Relaxed surfaces of YPtGe (Pnma)

Miller indices refer to the conventional cell with roughly a = 6.9 Å, b = 4.3 Å, c = 7.5 Å. A slab's termination, or an adsorbate's site, needn't be the most stable one. Unless it was free, the lattice is the bulk crystal's, which may come from another functional.

A (211) slab (16 Ge, 16 Pt and 16 Y atoms), relaxed in r2SCAN:
48
Lattice="8.7451 0 0 -4.3344 10.3244 0 0 0 24.4739" pbc="T T F"
Ge 7.639 0.529 7.831
Pt 1.087 5.785 8.078
Ge 3.271 0.223 8.216
Y 3.104 3.347 8.338
Ge -1.179 6.691 8.267
Y -3.494 8.655 8.265
Y -0.8 3.537 8.46
Pt 5.544 5.328 8.527
Y 1.3 8.743 8.467
Pt 5.438 1.416 8.648
Pt 1.1 1.279 8.907
Ge 3.315 6.268 8.952
Ge 5.515 3.421 10.191
Pt -1.07 8.508 10.198
Pt 3.29 8.078 10.702
Y 7.366 0.912 10.849
Ge 1.131 2.882 10.817
Y 0.794 6.068 10.885
Y 3.55 1.12 11.109
Y 5.777 6.365 11.109
Ge -3.286 9.478 11.073
Pt 3.296 4.252 11.195
Pt -1.103 3.826 11.629
Ge 1.084 8.905 11.674
Pt 1.103 0.975 12.845
Ge 3.326 6.221 12.8
Pt 5.449 0.549 13.278
Y 5.196 3.681 13.364
Ge -1.048 5.647 13.401
Y -1.366 8.761 13.365
Y 1.379 3.889 13.625
Y 3.616 9.058 13.589
Ge 7.615 1.919 13.657
Pt 1.121 7.048 13.772
Ge 3.23 1.38 14.283
Pt 5.48 6.618 14.276
Ge 1.095 8.858 15.521
Pt -1.1 3.523 15.567
Pt 3.307 3.385 15.826
Pt -1.133 9.797 15.947
Y 0.8 1.265 16.014
Y 3.111 6.382 16.007
Y 5.641 1.454 16.136
Y -0.841 6.47 16.209
Ge -3.156 8.434 16.207
Ge 5.474 4.578 16.258
Pt 3.324 9.34 16.396
Ge 1.106 4.272 16.643

A (112) slab (16 Ge, 16 Pt and 16 Y atoms), relaxed in r2SCAN:
48
Lattice="8.2778 0 0 -3.6987 10.6003 0 0 0 24.7677" pbc="T T F"
Ge -1.13 5.353 7.695
Pt 0.568 0.095 8.008
Y 1.023 7.359 8.042
Ge 4.058 8.449 8.03
Y 2.77 2.169 8.155
Pt 5.781 3.348 8.314
Ge -0.744 9.778 8.607
Pt 1.114 4.509 8.817
Y 4.059 5.6 8.841
Y 5.843 0.307 8.87
Ge -0.16 2.304 8.957
Pt -1.838 7.471 9.08
Pt 2.786 8.238 10.263
Ge 4.675 2.85 10.453
Y -3.111 10.157 10.649
Y -1.292 4.804 10.741
Pt 3.454 0.68 10.75
Ge 1.754 5.982 10.764
Ge 5.146 7.252 11.299
Pt 7.096 1.879 11.351
Y -0.157 8.333 11.39
Y 1.691 3.028 11.513
Ge 2.138 10.27 11.741
Pt 4.084 4.972 11.813
Ge 2.441 0.331 13.027
Pt 0.495 5.629 12.955
Y 2.888 7.573 13.255
Y 4.736 2.267 13.378
Pt -2.517 8.721 13.417
Ge -0.567 3.349 13.469
Ge 2.825 4.619 14.004
Y 5.871 5.796 14.026
Pt 1.125 9.92 14.017
Y 7.69 0.443 14.119
Ge -0.096 7.75 14.315
Pt 1.793 2.362 14.504
Pt 6.417 3.129 15.688
Ge 4.739 8.296 15.811
Y 0.52 5 15.927
Y -1.264 10.293 15.898
Pt 3.465 6.091 15.95
Ge 5.323 0.822 16.161
Pt -1.202 7.253 16.453
Y 1.809 8.431 16.613
Ge 0.521 2.152 16.738
Y 3.556 3.242 16.726
Pt 4.012 10.505 16.76
Ge 5.709 5.248 17.073

A (010) slab (12 Ge, 12 Pt and 12 Y atoms), relaxed in r2SCAN:
36
Lattice="7.0406 0 0 0 7.5845 0 0 0 26.1836" pbc="T T F"
Ge 2.631 0.485 7.451
Ge 6.151 3.308 7.451
Pt 5.146 0.992 7.782
Pt 1.626 2.8 7.782
Y 3.528 5.08 7.8
Y 0.008 6.297 7.8
Pt 5.622 4.435 9.794
Ge 1.281 4.455 9.779
Pt 2.102 6.942 9.794
Ge 4.802 6.922 9.779
Y 0.036 1.571 9.909
Y 3.557 2.221 9.909
Ge 2.161 0.649 12
Pt 4.975 0.607 11.991
Ge 5.681 3.144 12
Pt 1.455 3.185 11.991
Y 3.502 5.357 12.022
Y 7.022 6.019 12.022
Y 0.019 1.565 14.161
Y 3.539 2.227 14.161
Ge 1.36 4.441 14.183
Pt 5.586 4.399 14.192
Ge 4.88 6.936 14.183
Pt 2.066 6.977 14.192
Y 3.484 5.363 16.274
Y 7.004 6.013 16.274
Pt 4.939 0.642 16.389
Ge 2.239 0.662 16.404
Pt 1.418 3.15 16.389
Ge 5.759 3.13 16.404
Y 7.033 1.288 18.383
Y 3.512 2.504 18.383
Pt 5.414 4.784 18.402
Pt 1.894 6.593 18.402
Ge 0.889 4.277 18.733
Ge 4.41 7.1 18.733

A (013) slab (20 Ge, 20 Pt and 20 Y atoms), relaxed in r2SCAN:
60
Lattice="7.0406 0 0 0 15.1029 0 0 0 24.6417" pbc="T T F"
Y 3.627 7.196 7.742
Y 6.934 14.747 7.742
Ge 5.685 2.445 7.825
Ge 1.384 5.107 7.832
Ge 4.875 9.996 7.825
Ge 2.137 12.659 7.832
Pt 1.209 2.573 8.118
Pt 5.868 5.009 8.135
Pt 2.312 10.125 8.118
Pt 4.693 12.561 8.135
Y 3.414 0.276 8.266
Y 0.107 7.828 8.266
Y 3.496 3.58 9.764
Y 0.025 11.131 9.764
Pt 5.53 1.222 10.136
Pt 2.124 6.239 10.132
Ge 4.897 6.251 10.122
Pt 5.031 8.774 10.136
Pt 1.397 13.791 10.132
Ge 5.664 13.802 10.122
Ge 1.248 1.209 10.194
Ge 2.272 8.76 10.194
Y 0.004 3.94 10.473
Y 3.516 11.491 10.473
Y 0.086 7.38 11.966
Y 3.434 14.932 11.966
Pt 2.06 2.486 12.306
Ge 4.813 2.496 12.278
Pt 4.981 5.043 12.335
Pt 1.46 10.037 12.306
Ge 5.748 10.047 12.278
Pt 5.58 12.595 12.335
Ge 2.227 5.034 12.364
Ge 1.293 12.585 12.364
Y 6.955 0.149 12.676
Y 3.606 7.701 12.676
Y 7.037 3.59 14.168
Y 3.524 11.141 14.168
Ge 5.792 6.321 14.448
Ge 4.769 13.872 14.448
Ge 2.144 1.279 14.52
Pt 4.917 1.29 14.509
Pt 1.511 6.307 14.506
Ge 1.377 8.83 14.52
Pt 5.644 8.842 14.509
Pt 2.01 13.858 14.506
Y 3.545 3.95 14.878
Y 7.016 11.501 14.878
Y 3.627 7.253 16.375
Y 6.934 14.805 16.375
Pt 1.173 2.52 16.507
Pt 5.832 4.956 16.524
Pt 2.348 10.072 16.507
Pt 4.729 12.508 16.524
Ge 5.657 2.422 16.81
Ge 1.355 5.085 16.816
Ge 4.904 9.973 16.81
Ge 2.165 12.636 16.816
Y 3.414 0.334 16.9
Y 0.106 7.885 16.9

A (212) slab (20 Ge, 20 Pt and 20 Y atoms), relaxed in r2SCAN:
60
Lattice="10.3486 0 0 4.79 10.1211 0 0 0 26.1832" pbc="T T F"
Ge 8.589 3.094 7.74
Y 10.814 5.454 8.087
Ge 1.429 0.298 8.347
Y 8.874 0.299 8.36
Pt 7.792 5.316 8.378
Pt 10.861 2.602 8.755
Ge 12.783 7.59 8.899
Pt 3.391 5.267 8.978
Y 5.614 7.556 9
Y 3.646 2.219 9.31
Pt 6.743 2.214 9.416
Ge 5.698 4.525 9.539
Ge 8.64 7.161 9.731
Y 10.722 9.445 10.127
Pt 7.767 9.46 10.1
Ge 11.966 4.121 10.45
Y 8.849 4.148 10.667
Pt 10.862 6.456 10.818
Pt 13.807 8.932 10.907
Ge 8 1.086 11.327
Y 0.771 1.174 11.266
Pt 6.601 5.963 11.562
Y 3.657 6.02 11.655
Ge 5.804 8.368 11.841
Ge 3.808 0.662 12.055
Y 5.881 3.052 12.32
Pt 2.883 3.033 12.387
Ge 11.952 7.904 12.641
Y 8.817 7.82 12.737
Pt 6.125 0.087 13.046
Pt 9.014 2.543 13.137
Y 11.112 4.932 13.446
Ge 7.976 4.848 13.542
Pt 6.697 9.719 13.797
Y 14.047 9.7 13.863
Ge 0.982 1.968 14.128
Ge 3.776 4.384 14.342
Y 5.923 6.731 14.528
Pt 13.327 6.789 14.621
Y 4.019 1.457 14.918
Ge 7.139 1.545 14.857
Pt 6.121 3.82 15.276
Pt 9.067 6.296 15.365
Y 11.08 8.604 15.516
Ge 7.963 8.631 15.733
Pt 1.813 3.292 16.083
Y 9.206 3.307 16.057
Ge 11.289 5.591 16.452
Ge 14.231 8.227 16.644
Pt 8.395 0.417 16.767
Y 1.144 0.411 16.873
Y 3.966 5.196 17.183
Pt 6.189 7.484 17.205
Ge 7.146 5.162 17.284
Pt 4.278 0.028 17.428
Ge 3.361 2.332 17.836
Y 6.265 2.332 17.824
Pt 12.136 7.435 17.805
Y 9.114 7.298 18.096
Ge 11.34 9.658 18.443

A (011) slab (12 Ge, 12 Pt and 12 Y atoms), relaxed in r2SCAN:
36
Lattice="7.0406 0 0 0 8.7451 0 0 0 26.2835" pbc="T T F"
Y 6.969 1.452 8.008
Y 3.591 5.825 8.008
Ge 2.285 3.252 8.631
Ge 1.236 7.625 8.631
Pt 4.899 3.305 8.949
Pt 5.662 7.677 8.949
Ge 4.633 1.008 9.837
Ge 5.928 5.38 9.837
Pt 1.966 1.089 9.992
Pt 1.554 5.461 9.992
Y 0.029 2.971 11.156
Y 3.491 7.344 11.156
Y 3.524 3.565 11.483
Y 7.037 7.937 11.483
Ge 2.145 1.118 12.531
Pt 4.941 1.092 12.453
Ge 1.375 5.491 12.531
Pt 5.62 5.464 12.453
Pt 1.421 3.281 13.831
Ge 5.665 3.254 13.753
Ge 4.895 7.627 13.753
Pt 2.099 7.653 13.831
Y 0.004 0.808 14.8
Y 3.517 5.181 14.8
Y 3.549 1.401 15.128
Y 7.012 5.774 15.128
Pt 5.486 3.284 16.292
Pt 5.075 7.657 16.292
Ge 1.113 3.365 16.447
Ge 2.407 7.737 16.447
Pt 1.379 1.068 17.334
Pt 2.142 5.44 17.334
Ge 5.805 1.12 17.652
Ge 4.756 5.493 17.652
Y 3.449 2.92 18.275
Y 0.071 7.293 18.275

A (302) slab (24 Ge, 24 Pt and 24 Y atoms), relaxed in r2SCAN:
72
Lattice="4.3535 0 0 0 26.7581 0 0 0 28.3868" pbc="T T F"
Pt 1.088 24.695 8.101
Y 3.265 0.007 8.195
Ge 3.265 23.59 8.174
Ge 3.265 3.028 8.795
Y 1.088 4.976 9.042
Pt 1.088 1.887 9.315
Pt 3.265 21.304 9.269
Y 3.265 18.137 9.417
Ge 1.088 20.001 9.381
Ge 3.265 6.87 9.805
Pt 1.088 8.055 10.048
Y 3.265 10.104 10.119
Ge 1.088 26.216 10.13
Y 1.088 22.98 10.356
Ge 3.265 13.201 10.685
Pt 3.265 25.202 10.904
Y 1.088 15.156 11.085
Pt 3.265 4.572 11.157
Pt 1.088 12.055 11.239
Pt 1.088 18.163 11.432
Y 3.265 1.321 11.463
Ge 1.088 3.361 11.699
Y 3.265 20.354 11.93
Ge 1.088 9.603 12.017
Y 1.088 6.418 12.349
Ge 3.265 17.146 12.353
Ge 3.265 23.402 12.702
Pt 3.265 8.604 12.907
Pt 3.265 14.672 13.067
Y 1.088 25.45 13.112
Y 3.265 11.494 13.337
Pt 1.088 22.226 13.278
Pt 1.088 1.645 13.656
Ge 1.088 13.558 13.728
Ge 1.088 19.686 13.844
Y 3.265 3.732 14.029
Y 1.088 16.576 14.358
Ge 3.265 0.623 14.543
Ge 3.265 6.751 14.658
Pt 3.265 18.664 14.731
Y 1.088 8.814 15.05
Pt 3.265 24.841 15.109
Pt 1.088 5.637 15.32
Y 3.265 21.617 15.275
Pt 1.088 11.705 15.48
Ge 1.088 23.665 15.685
Ge 1.088 3.163 16.034
Y 3.265 13.891 16.037
Ge 3.265 10.706 16.37
Y 1.088 26.713 16.456
Ge 3.265 16.948 16.688
Y 1.088 18.987 16.924
Pt 3.265 2.146 16.955
Pt 3.265 8.253 17.148
Pt 1.088 15.736 17.229
Y 3.265 5.152 17.302
Pt 1.088 21.865 17.483
Ge 1.088 7.108 17.701
Y 3.265 24.086 18.031
Y 1.088 10.204 18.268
Pt 3.265 12.254 18.338
Ge 3.265 20.851 18.257
Ge 1.088 13.439 18.582
Ge 3.265 0.308 19.006
Y 1.088 2.171 18.97
Pt 3.265 18.422 19.072
Pt 1.088 25.763 19.117
Y 3.265 15.333 19.345
Ge 1.088 17.28 19.592
Y 1.088 20.302 20.192
Ge 1.088 23.477 20.213
Pt 3.265 22.372 20.286

A (021) slab (20 Ge, 20 Pt and 20 Y atoms), relaxed in r2SCAN:
60
Lattice="7.0406 0 0 0 15.7813 0 0 0 26.6171" pbc="T T F"
Y 7.015 15.036 8.05
Ge 2.533 0.99 8.241
Pt 5.046 1.334 8.619
Ge 6.057 3.574 8.849
Y 3.617 10.503 8.941
Ge 1.254 12.554 9.132
Pt 1.524 3.127 9.157
Pt 5.642 12.641 9.454
Y 3.539 5.2 9.671
Y 6.99 6.185 9.882
Ge 4.628 14.902 9.869
Pt 1.984 14.939 10.023
Ge 2.277 8.102 10.065
Pt 4.881 8.176 10.379
Y 7.015 1.252 10.842
Ge 5.893 10.511 10.772
Pt 1.554 10.637 10.857
Y 3.528 1.873 11.029
Ge 1.281 4.036 11.505
Pt 5.609 3.969 11.473
Y 3.506 12.75 11.644
Y 7.03 13.386 11.847
Ge 4.865 6.329 12.118
Pt 2.105 6.397 12.059
Pt 4.954 15.5 12.429
Ge 2.129 15.528 12.497
Y 0.091 8.504 12.575
Y 3.567 9.122 12.772
Pt 1.421 2.207 13.299
Ge 5.634 2.151 13.28
Ge 1.407 11.228 13.337
Pt 5.62 11.172 13.318
Y 3.474 4.258 13.845
Y 6.95 4.876 14.043
Ge 4.912 13.632 14.12
Pt 2.087 13.661 14.188
Ge 2.176 7.05 14.499
Pt 4.936 6.982 14.558
Y 0.01 15.775 14.77
Y 3.534 0.629 14.973
Ge 5.759 9.344 15.112
Pt 1.431 9.41 15.144
Y 3.513 11.507 15.588
Pt 5.487 2.742 15.76
Ge 1.147 2.868 15.845
Y 0.026 12.128 15.775
Pt 2.16 5.203 16.238
Ge 4.763 5.278 16.552
Pt 5.056 14.221 16.594
Y 0.05 7.194 16.735
Ge 2.412 14.259 16.748
Y 3.502 8.18 16.946
Pt 1.398 0.738 17.163
Ge 5.786 0.825 17.485
Pt 5.517 10.253 17.46
Y 3.424 2.877 17.676
Ge 0.984 9.805 17.768
Pt 1.995 12.045 17.998
Ge 4.508 12.389 18.376
Y 0.025 14.125 18.567
